Computed properties of MnFe3B4 (Pc)

This crystal was derived from MnB (I41/amd; itself a constructed crystal) by replacing 75% of the Mn by Fe in an ordered pattern.

We optimised the atoms and lattice with plane-wave PBEsol in VASP, keeping the symmetry. We then ran r2SCAN (VASP) on the result. For comparison we relaxed it with the machine-learned potential MACE-MPA-0.

Computing times, on virtual CPUs of a shared Intel Xeon server
Method | k-points | One run
PBEsol (VASP) | 8×8×8 | not given
r2SCAN (VASP) | 8×8×8 | not given
MACE-MPA-0 | n/a | under 1 s on 1 CPU
PBEsol+DMFT (w2dynamics) | 8×8×6 | 13 min on 16 CPUs
One run is the wall time to compute the 16-atom cell from scratch, at fixed geometry with those k-points, plus any analysis of its bands, orbitals and charges, which differs between methods. DMFT's k-points and times are for primitive cells, which can have fewer atoms, and one run covers its bands and all the iterations of its loop.

The formation energy's elemental references include antiferromagnetic fcc Mn. Bulk MnFe3B4 was computed with parallel spins. At its relaxed geometry under PBEsol, one antiparallel start ends about 95 meV per magnetic atom higher, and no other order was tried.

The crystal is monoclinic (Pc). Its primitive cell in extended XYZ format, in Å:
16
Lattice="-2.9079 2.9079 0 -2.9079 -2.9079 -0.0004 1.4545 1.4545 7.4526" pbc="T T T"
B -1.457 1.447 5.063
B -1.451 -1.447 5.063
B -2.908 1.469 6.123
B 0 1.441 6.099
B -2.901 1.457 1.337
B -2.915 -1.457 1.336
B -2.893 2.908 2.397
B -2.921 0 2.373
Fe -1.452 1.434 2.929
Fe -1.452 -1.434 2.93
Fe -4.365 0.01 0.809
Fe -1.434 2.91 6.656
Fe -1.474 0.002 6.655
Fe -2.897 2.905 4.535
Mn -1.452 -0.011 0.793
Mn -2.918 0.002 4.519

At 0 K, MACE-MPA-0 finds no imaginary vibration in a supercell of 64 atoms. Its PBEsol energy of mixing from MnB and FeB in the I41/amd structure is −9 meV/atom.

Formation energy (eV/atom): PBEsol gives −0.485, MACE-MPA-0 gives −0.424
Spin moment per atom (μB): PBEsol gives 0.75, r2SCAN gives 0.88
Volume per atom (Å³): PBEsol gives 7.88, MACE-MPA-0 gives 7.74
Bulk modulus (GPa): MACE-MPA-0 gives 222

It has no band gap in PBEsol, and the states at the Fermi level are mainly Fe d. Dynamical mean-field theory (PBEsol+DMFT in w2dynamics; U = 6.6 eV and J = 0.82 eV on Fe d; U = 6 eV and J = 0.76 eV on Mn d) describes the paramagnet at 600 K. Such results depend on U and J. The paramagnet is a bad metal, in which d electrons of Mn scatter too strongly to form quasiparticles, so it has no mass enhancement. It has unscreened d moments of up to 1.4 μB.